Relaxed structures: Fm-3m Pt(110) on Pa-3 PdSb2(110)

11 cells of Pt(110) on 2 of PdSb2(110), with [3-3-2] along [1-10]; the film is strained by −0.5% and −0.5% in the plane and +1.0% along its normal. The learned potential PET-MAD placed the film on the substrate, for up to three pairs of terminations. DFT then relaxed up to 6 Å on each side of the interface, with the rest of the substrate held and the rest of the film rigid, and the same atoms of each slab alone.

The interface (Pd24Pt99Sb48), relaxed in r2SCAN+rVV10:
171
Lattice="0 9.185 0 -12.9896 0 0 0 0 38.4" pbc="T T F"
Sb -7.428 7.727 6.52
Sb -0.933 7.727 6.52
Sb -10.053 0.08 6.682
Sb -3.558 0.08 6.682
Sb -11.941 3.631 7.788
Sb -5.447 3.631 7.788
Sb -7.258 1.179 7.893
Sb -0.763 1.179 7.893
Pd -9.68 2.295 8.015
Pd -3.185 2.295 8.015
Pd -9.664 7.045 7.978
Pd -3.169 7.045 7.978
Sb -12.21 6.939 8.802
Sb -5.715 6.939 8.802
Sb -8.878 4.688 8.882
Sb -2.383 4.688 8.882
Pd -12.947 4.621 10.105
Pd -6.452 4.621 10.105
Pd -6.517 0.016 10.2
Pd -0.023 0.016 10.2
Sb -10.619 1.169 10.176
Sb -4.124 1.169 10.176
Sb -8.924 8.078 10.256
Sb -2.429 8.078 10.256
Sb -10.506 4.607 11.23
Sb -4.011 4.607 11.23
Sb -7.315 2.357 11.287
Sb -0.821 2.357 11.287
Pd -9.742 2.296 12.455
Pd -3.247 2.296 12.455
Sb -7.316 5.728 12.455
Sb -0.821 5.728 12.455
Pd -9.742 6.889 12.455
Pd -3.247 6.889 12.455
Sb -12.169 8.05 12.455
Sb -5.674 8.05 12.455
Sb -8.921 0 13.591
Sb -2.426 0 13.591
Sb -12.169 2.296 13.616
Sb -5.674 2.296 13.616
Sb -8.939 3.471 14.747
Pd -6.495 9.154 14.683
Pd -0.018 9.182 14.702
Sb -2.431 3.412 14.8
Pd -12.986 4.599 14.758
Pd -6.494 4.624 14.786
Sb -4.034 5.749 14.752
Sb -10.537 5.801 14.801
Sb -10.645 9.135 15.906
Sb -7.42 6.911 15.966
Sb -0.755 6.854 15.98
Sb -4.097 9.128 15.957
Sb -7.451 1.154 16.783
Sb -0.954 0.98 17.003
Pd -9.802 2.251 16.98
Sb -12.165 3.439 17.002
Sb -5.66 3.381 16.961
Pd -3.274 2.288 17.104
Pd -3.193 6.84 17.05
Pd -9.794 6.948 17.12
Pd -12.358 8.167 17.85
Pd -7.361 8.156 18.314
Sb -2.529 4.583 18.5
Sb -5.336 6.362 18.558
Pd -0.825 2.608 18.988
Sb -8.907 3.808 18.973
Sb -12.221 5.645 18.986
Sb -10.508 0.82 19.159
Pd -4.785 3.336 19.405
Sb -2.376 8.231 19.398
Sb -5.948 0.819 19.635
Pt -10.653 7.516 19.959
Sb -8.344 6.479 20.108
Pt -3.519 1.093 20.649
Pt -1.258 6.078 20.6
Pt -8.455 0.202 20.718
Pt -7.272 2.821 20.745
Pt -4.771 7.765 20.726
Pt -0.104 8.642 20.684
Pt -10.747 4.388 20.754
Pt -11.987 1.967 20.863
Pt -2.438 3.622 20.91
Pt -5.984 5.295 20.861
Pt -1.298 1.511 22.183
Pt -9.557 2.327 22.19
Pt -4.82 3.162 22.228
Pt -0.107 4.054 22.196
Pt -8.411 4.867 22.227
Pt -3.618 5.698 22.203
Pt -11.916 6.534 22.189
Pt -2.428 8.183 22.215
Pt -10.755 9.016 22.248
Pt -6.019 0.681 22.274
Pt -7.175 7.389 22.262
Pt -8.393 0.256 23.631
Pt -3.631 1.079 23.615
Pt -11.913 1.943 23.648
Pt -7.202 2.76 23.628
Pt -10.75 4.44 23.602
Pt -1.288 6.101 23.602
Pt -9.573 6.946 23.592
Pt -4.793 7.758 23.624
Pt -0.109 8.616 23.613
Pt -2.465 3.59 23.656
Pt -6.006 5.256 23.653
Pt -6.006 0.656 25.027
Pt -1.283 1.504 25.017
Pt -9.557 2.353 25.017
Pt -4.837 3.159 25.018
Pt -0.107 4.021 25.02
Pt -8.392 4.852 25.014
Pt -3.645 5.675 25.025
Pt -11.921 6.517 25.007
Pt -7.2 7.353 25.028
Pt -2.458 8.184 25.025
Pt -10.738 9.018 25.025
Pt -8.374 0.252 26.429
Pt -3.651 1.087 26.429
Pt -11.917 1.922 26.429
Pt -7.194 2.757 26.429
Pt -2.47 3.592 26.429
Pt -10.736 4.427 26.429
Pt -6.013 5.262 26.429
Pt -1.289 6.097 26.429
Pt -9.555 6.932 26.429
Pt -4.832 7.767 26.429
Pt -0.108 8.602 26.429
Pt -6.012 0.67 27.805
Pt -1.289 1.505 27.805
Pt -9.555 2.34 27.805
Pt -4.831 3.175 27.805
Pt -0.108 4.01 27.805
Pt -8.374 4.845 27.805
Pt -3.651 5.68 27.805
Pt -11.917 6.515 27.805
Pt -7.193 7.35 27.805
Pt -2.47 8.185 27.805
Pt -10.736 9.02 27.805
Pt -8.375 0.254 29.205
Pt -3.651 1.089 29.205
Pt -11.917 1.923 29.205
Pt -7.194 2.759 29.205
Pt -2.47 3.593 29.205
Pt -10.737 4.428 29.205
Pt -6.013 5.263 29.205
Pt -1.29 6.098 29.205
Pt -9.556 6.934 29.205
Pt -4.832 7.769 29.205
Pt -0.109 8.604 29.205
Pt -6.017 0.672 30.703
Pt -1.294 1.507 30.703
Pt -9.56 2.342 30.703
Pt -4.836 3.177 30.703
Pt -0.113 4.012 30.703
Pt -8.379 4.847 30.703
Pt -3.655 5.682 30.703
Pt -11.921 6.517 30.703
Pt -7.198 7.352 30.703
Pt -2.475 8.187 30.703
Pt -10.741 9.022 30.703
Pt -8.38 0.255 31.903
Pt -3.657 1.09 31.903
Pt -11.923 1.925 31.903
Pt -7.199 2.76 31.903
Pt -2.476 3.595 31.903
Pt -10.742 4.43 31.903
Pt -6.018 5.265 31.903
Pt -1.295 6.1 31.903
Pt -9.561 6.935 31.903
Pt -4.838 7.77 31.903
Pt -0.114 8.605 31.903

The strained slab of Fm-3m Pt(110) alone (Pt99), relaxed in r2SCAN+rVV10:
99
Lattice="0 9.185 0 -12.9896 0 0 0 0 24" pbc="T T F"
Pt -8.401 0.195 6.558
Pt -3.678 1.03 6.558
Pt -11.944 1.865 6.558
Pt -7.22 2.7 6.558
Pt -2.496 3.535 6.558
Pt -10.763 4.37 6.557
Pt -6.039 5.205 6.558
Pt -1.316 6.04 6.558
Pt -9.582 6.875 6.558
Pt -4.859 7.71 6.558
Pt -0.135 8.544 6.558
Pt -6.04 0.612 7.737
Pt -1.316 1.447 7.737
Pt -9.583 2.282 7.737
Pt -4.859 3.117 7.736
Pt -0.135 3.952 7.737
Pt -8.402 4.787 7.737
Pt -3.678 5.622 7.737
Pt -11.944 6.457 7.737
Pt -7.221 7.292 7.737
Pt -2.497 8.127 7.737
Pt -10.763 8.962 7.737
Pt -8.404 0.193 9.248
Pt -3.68 1.028 9.248
Pt -11.946 1.863 9.248
Pt -7.223 2.698 9.248
Pt -2.499 3.533 9.248
Pt -10.765 4.368 9.248
Pt -6.042 5.203 9.248
Pt -1.318 6.038 9.248
Pt -9.584 6.873 9.248
Pt -4.861 7.708 9.248
Pt -0.138 8.543 9.248
Pt -6.042 0.61 10.597
Pt -1.319 1.445 10.596
Pt -9.585 2.28 10.597
Pt -4.861 3.115 10.596
Pt -0.138 3.95 10.597
Pt -8.404 4.785 10.597
Pt -3.68 5.62 10.596
Pt -11.947 6.455 10.597
Pt -7.223 7.29 10.597
Pt -2.5 8.125 10.597
Pt -10.766 8.96 10.596
Pt -8.404 0.193 12.006
Pt -3.68 1.028 12.006
Pt -11.946 1.863 12.006
Pt -7.223 2.698 12.006
Pt -2.499 3.533 12.006
Pt -10.765 4.368 12.006
Pt -6.042 5.203 12.006
Pt -1.319 6.038 12.006
Pt -9.585 6.873 12.006
Pt -4.861 7.708 12.006
Pt -0.138 8.543 12.006
Pt -6.042 0.611 13.381
Pt -1.318 1.446 13.381
Pt -9.584 2.281 13.381
Pt -4.861 3.116 13.381
Pt -0.137 3.951 13.381
Pt -8.404 4.786 13.381
Pt -3.68 5.621 13.381
Pt -11.946 6.456 13.381
Pt -7.223 7.291 13.381
Pt -2.499 8.126 13.381
Pt -10.765 8.961 13.381
Pt -8.404 0.195 14.781
Pt -3.681 1.03 14.781
Pt -11.947 1.865 14.781
Pt -7.223 2.7 14.781
Pt -2.5 3.535 14.781
Pt -10.766 4.37 14.781
Pt -6.042 5.205 14.781
Pt -1.319 6.04 14.781
Pt -9.585 6.875 14.781
Pt -4.862 7.71 14.781
Pt -0.138 8.545 14.781
Pt -6.047 0.613 16.279
Pt -1.323 1.448 16.279
Pt -9.589 2.283 16.279
Pt -4.866 3.118 16.279
Pt -0.142 3.953 16.279
Pt -8.408 4.788 16.279
Pt -3.685 5.623 16.279
Pt -11.951 6.458 16.279
Pt -7.228 7.293 16.279
Pt -2.504 8.128 16.279
Pt -10.77 8.963 16.279
Pt -8.409 0.196 17.479
Pt -3.686 1.031 17.479
Pt -11.952 1.866 17.479
Pt -7.229 2.701 17.479
Pt -2.505 3.536 17.479
Pt -10.771 4.371 17.479
Pt -6.048 5.206 17.479
Pt -1.324 6.041 17.479
Pt -9.59 6.876 17.479
Pt -4.867 7.711 17.479
Pt -0.143 8.546 17.479

The interface (Pd24Pt99Sb48), relaxed in r2SCAN+rVV10:
171
Lattice="0 9.185 0 -12.9896 0 0 0 0 40.32" pbc="T T F"
Sb -7.466 7.77 7.326
Sb -0.971 7.77 7.326
Sb -12.133 3.512 8.353
Sb -5.638 3.512 8.353
Sb -7.455 1.199 8.592
Sb -0.96 1.199 8.592
Pd -9.661 7.104 8.613
Pd -3.166 7.104 8.613
Pd -9.8 2.413 8.663
Pd -3.305 2.413 8.663
Sb -8.876 4.747 9.424
Sb -2.382 4.747 9.424
Sb -12.187 6.965 9.438
Sb -5.693 6.965 9.438
Pd -12.982 4.651 10.681
Pd -6.487 4.651 10.681
Pd -6.512 0.045 10.836
Pd -0.017 0.045 10.836
Sb -10.63 1.177 10.756
Sb -4.135 1.177 10.756
Sb -8.909 8.11 10.865
Sb -2.414 8.11 10.865
Sb -10.514 4.612 11.797
Sb -4.019 4.612 11.797
Sb -7.316 2.391 11.886
Sb -0.822 2.391 11.886
Pd -9.742 2.296 13.049
Pd -3.247 2.296 13.049
Sb -7.316 5.728 13.049
Sb -0.821 5.728 13.049
Pd -9.742 6.889 13.049
Pd -3.247 6.889 13.049
Sb -12.169 8.05 13.049
Sb -5.674 8.05 13.049
Sb -8.921 0 14.184
Sb -2.426 0 14.184
Sb -12.169 2.296 14.21
Sb -5.674 2.296 14.21
Pd -6.495 0 15.345
Pd 0 0 15.345
Sb -8.921 3.432 15.345
Sb -2.426 3.432 15.345
Pd -6.495 4.593 15.345
Pd 0 4.593 15.345
Sb -10.563 5.753 15.345
Sb -4.068 5.753 15.345
Sb -7.378 6.945 16.391
Sb -10.601 0.029 16.468
Sb -0.77 6.841 16.643
Sb -4.089 9.088 16.613
Sb -5.487 3.15 17.363
Sb -0.726 1.205 17.559
Pd -9.775 2.317 17.606
Pd -9.822 6.934 17.592
Sb -7.41 1.118 17.687
Pd -3.132 2.196 17.694
Sb -12.193 3.584 17.714
Pd -3.199 6.737 17.726
Pd -6.068 5.529 18.221
Sb -8.662 4.632 18.332
Sb -2.102 4.363 19.023
Sb -5.416 7.888 19.143
Sb -12.074 6.913 19.188
Pd -0.097 0.093 19.768
Sb -8.948 8.041 19.801
Sb -10.895 1.458 19.88
Pd -7.032 0.451 20.181
Pd -0.028 3.242 20.306
Sb -3.545 1.644 20.404
Sb -2.365 7.696 20.363
Sb -5.233 4.579 20.581
Sb -9.61 4.874 20.935
Pt -12.082 5.531 21.462
Pt -2.531 3.805 21.587
Pt -4.701 8.694 21.552
Pt -5.837 2.214 21.722
Pt -9.585 0.317 21.879
Pt -1.363 1.246 21.873
Pt -10.778 2.848 22.02
Pt -3.696 6.182 21.988
Pt -8.427 6.996 22.033
Pt -0.236 7.871 21.97
Pt -7.267 4.532 22.108
Pt -7.066 9.18 23.1
Pt -0.168 3.292 23.213
Pt -1.296 5.725 23.229
Pt -11.987 0.743 23.275
Pt -3.665 1.623 23.323
Pt -8.344 2.373 23.28
Pt -6.01 6.689 23.3
Pt -10.861 7.398 23.28
Pt -4.82 4.143 23.415
Pt -2.524 8.295 23.352
Pt -9.61 4.902 23.546
Pt -9.559 0.305 24.652
Pt -1.305 1.178 24.724
Pt -6.022 2.016 24.689
Pt -2.454 3.696 24.675
Pt -12 5.325 24.677
Pt -8.366 7.05 24.739
Pt -0.148 7.84 24.747
Pt -4.853 8.71 24.678
Pt -10.783 2.788 24.76
Pt -7.196 4.519 24.833
Pt -3.654 6.207 24.78
Pt -11.934 0.743 26.117
Pt -3.669 1.592 26.112
Pt -8.399 2.392 26.112
Pt -0.142 3.258 26.104
Pt -4.829 4.089 26.147
Pt -1.308 5.753 26.12
Pt -6.024 6.623 26.14
Pt -10.755 7.426 26.104
Pt -2.495 8.277 26.139
Pt -7.203 9.113 26.065
Pt -9.602 4.921 26.185
Pt -9.579 0.335 27.533
Pt -1.313 1.17 27.533
Pt -6.037 2.005 27.533
Pt -10.76 2.84 27.533
Pt -2.494 3.675 27.533
Pt -7.217 4.51 27.533
Pt -11.941 5.345 27.533
Pt -3.675 6.18 27.533
Pt -8.398 7.015 27.533
Pt -0.132 7.85 27.533
Pt -4.856 8.685 27.533
Pt -11.941 0.752 28.909
Pt -3.675 1.587 28.909
Pt -8.399 2.422 28.909
Pt -0.132 3.257 28.909
Pt -4.856 4.093 28.909
Pt -9.579 4.928 28.909
Pt -1.313 5.763 28.909
Pt -6.037 6.597 28.909
Pt -10.76 7.433 28.909
Pt -2.494 8.268 28.909
Pt -7.218 9.102 28.909
Pt -9.579 0.336 30.309
Pt -1.313 1.171 30.309
Pt -6.036 2.006 30.309
Pt -10.76 2.841 30.309
Pt -2.494 3.676 30.309
Pt -7.217 4.511 30.309
Pt -11.94 5.346 30.309
Pt -3.674 6.181 30.309
Pt -8.398 7.016 30.309
Pt -0.132 7.851 30.309
Pt -4.855 8.686 30.309
Pt -11.936 0.755 31.807
Pt -3.67 1.59 31.807
Pt -8.394 2.425 31.807
Pt -0.128 3.26 31.807
Pt -4.851 4.095 31.807
Pt -9.575 4.93 31.807
Pt -1.308 5.765 31.807
Pt -6.032 6.6 31.807
Pt -10.755 7.435 31.807
Pt -2.489 8.27 31.807
Pt -7.213 9.105 31.807
Pt -9.573 0.338 33.007
Pt -1.307 1.173 33.007
Pt -6.031 2.008 33.007
Pt -10.754 2.843 33.007
Pt -2.488 3.678 33.007
Pt -7.212 4.513 33.007
Pt -11.935 5.348 33.007
Pt -3.669 6.183 33.007
Pt -8.392 7.018 33.007
Pt -0.126 7.853 33.007
Pt -4.85 8.688 33.007

The interface (Pd24Pt99Sb48), relaxed in r2SCAN+rVV10:
171
Lattice="0 9.185 0 -12.9896 0 0 0 0 38.4" pbc="T T F"
Sb -8.866 3.426 6.764
Sb -2.371 3.426 6.764
Sb -10.661 5.694 6.82
Sb -4.166 5.694 6.82
Pd -12.804 0.031 7.004
Pd -6.309 0.031 7.004
Pd -6.57 4.656 6.981
Pd -0.076 4.656 6.981
Sb -10.28 9.177 7.644
Sb -3.786 9.177 7.644
Sb -7.459 7.008 7.69
Sb -0.964 7.008 7.69
Sb -12.072 3.454 9.024
Sb -5.577 3.454 9.024
Sb -7.274 1.158 9.08
Sb -0.78 1.158 9.08
Pd -9.692 2.26 9.053
Pd -3.197 2.26 9.053
Pd -9.795 6.923 9.055
Pd -3.3 6.923 9.055
Sb -12.274 6.918 10.048
Sb -5.779 6.918 10.048
Sb -8.915 4.617 10.126
Sb -2.42 4.617 10.126
Sb -10.565 1.13 11.31
Sb -4.07 1.13 11.31
Pd -12.982 4.61 11.292
Pd -6.488 4.61 11.292
Sb -8.93 8.014 11.319
Sb -2.435 8.014 11.319
Pd -6.502 9.169 11.337
Pd -0.008 9.169 11.337
Sb -7.316 2.296 12.446
Sb -0.821 2.296 12.446
Sb -10.563 4.593 12.472
Sb -4.068 4.593 12.472
Pd -9.742 2.296 13.607
Pd -3.247 2.296 13.607
Sb -7.316 5.728 13.607
Sb -0.821 5.728 13.607
Pd -9.742 6.889 13.607
Pd -3.247 6.889 13.607
Sb -12.169 8.05 13.607
Sb -5.674 8.05 13.607
Sb -5.649 2.294 14.717
Sb -8.992 0.032 14.779
Sb -2.476 0.003 14.79
Sb -12.163 2.218 14.768
Sb -10.536 5.653 15.789
Pd -6.502 0.048 15.892
Sb -2.391 3.371 15.899
Pd -12.966 4.516 15.895
Pd -6.418 4.55 15.908
Sb -3.934 5.767 15.942
Pd -0.046 9.114 15.923
Sb -8.887 3.351 15.957
Sb -7.285 6.877 16.74
Sb -0.71 6.781 17.049
Sb -10.682 0.027 17.111
Sb -4.126 9.168 17.132
Pd -9.635 6.909 17.875
Sb -7.572 1.072 18.194
Pd -3.229 2.237 18.154
Sb -5.551 3.418 18.191
Pd -3.05 6.975 18.198
Pd -9.902 2.254 18.28
Sb -12.212 3.483 18.356
Sb -1.241 0.416 18.784
Sb -8.389 4.51 19.269
Sb -11.728 6.585 19.347
Sb -3.041 4.686 19.5
Sb -6.598 7.306 19.458
Pt -1.179 2.88 19.881
Pt -6.814 2.497 20.35
Pt -10.672 4.241 20.43
Pt -5.603 4.997 20.401
Pt -8.029 0.049 20.517
Pt -3.234 0.881 20.538
Pt -11.664 1.725 20.482
Pt -4.323 7.593 20.528
Pt -1.001 5.942 20.585
Pt -9.179 6.76 20.586
Pt -12.822 8.499 20.679
Pt -9.266 2.143 21.817
Pt -4.443 2.925 21.848
Pt -5.63 0.465 21.886
Pt -8.034 4.581 21.941
Pt -10.402 8.861 21.901
Pt -12.844 3.841 22.035
Pt -3.319 5.434 22.005
Pt -2.15 8.008 22.022
Pt -0.973 1.341 22.082
Pt -11.591 6.334 22.051
Pt -6.828 7.093 22.082
Pt -8.057 0.064 23.327
Pt -6.87 2.521 23.283
Pt -3.357 0.894 23.378
Pt -11.57 1.731 23.364
Pt -2.2 3.398 23.375
Pt -10.394 4.219 23.361
Pt -5.669 5.005 23.36
Pt -0.985 5.907 23.431
Pt -9.228 6.732 23.4
Pt -4.5 7.566 23.406
Pt -12.748 8.411 23.446
Pt -9.22 2.138 24.732
Pt -5.719 0.472 24.756
Pt -0.981 1.312 24.796
Pt -4.535 2.958 24.755
Pt -12.773 3.803 24.781
Pt -8.033 4.623 24.752
Pt -3.341 5.471 24.792
Pt -11.58 6.307 24.8
Pt -6.87 7.142 24.795
Pt -2.157 7.987 24.8
Pt -10.39 8.828 24.774
Pt -8.053 0.046 26.185
Pt -3.329 0.881 26.185
Pt -11.595 1.716 26.185
Pt -6.872 2.551 26.185
Pt -2.148 3.386 26.185
Pt -10.414 4.221 26.185
Pt -5.691 5.056 26.185
Pt -0.967 5.891 26.185
Pt -9.233 6.726 26.185
Pt -4.51 7.561 26.185
Pt -12.776 8.396 26.185
Pt -5.691 0.464 27.561
Pt -0.967 1.299 27.561
Pt -9.233 2.134 27.561
Pt -4.51 2.969 27.561
Pt -12.776 3.804 27.561
Pt -8.052 4.639 27.561
Pt -3.329 5.474 27.561
Pt -11.595 6.309 27.561
Pt -6.871 7.144 27.561
Pt -2.148 7.979 27.561
Pt -10.414 8.814 27.561
Pt -8.053 0.048 28.961
Pt -3.329 0.883 28.961
Pt -11.596 1.718 28.961
Pt -6.872 2.553 28.961
Pt -2.149 3.388 28.961
Pt -10.415 4.223 28.961
Pt -5.691 5.058 28.961
Pt -0.968 5.893 28.961
Pt -9.234 6.728 28.961
Pt -4.51 7.563 28.961
Pt -12.777 8.398 28.961
Pt -5.695 0.466 30.458
Pt -0.972 1.301 30.458
Pt -9.238 2.136 30.458
Pt -4.515 2.971 30.458
Pt -12.781 3.806 30.458
Pt -8.057 4.641 30.458
Pt -3.334 5.476 30.458
Pt -11.6 6.311 30.458
Pt -6.876 7.146 30.458
Pt -2.153 7.981 30.458
Pt -10.419 8.816 30.458
Pt -8.058 0.05 31.659
Pt -3.335 0.884 31.659
Pt -11.601 1.72 31.659
Pt -6.878 2.555 31.659
Pt -2.154 3.39 31.659
Pt -10.42 4.225 31.659
Pt -5.697 5.06 31.659
Pt -0.973 5.895 31.659
Pt -9.239 6.73 31.659
Pt -4.516 7.565 31.659
Pt -12.782 8.4 31.659
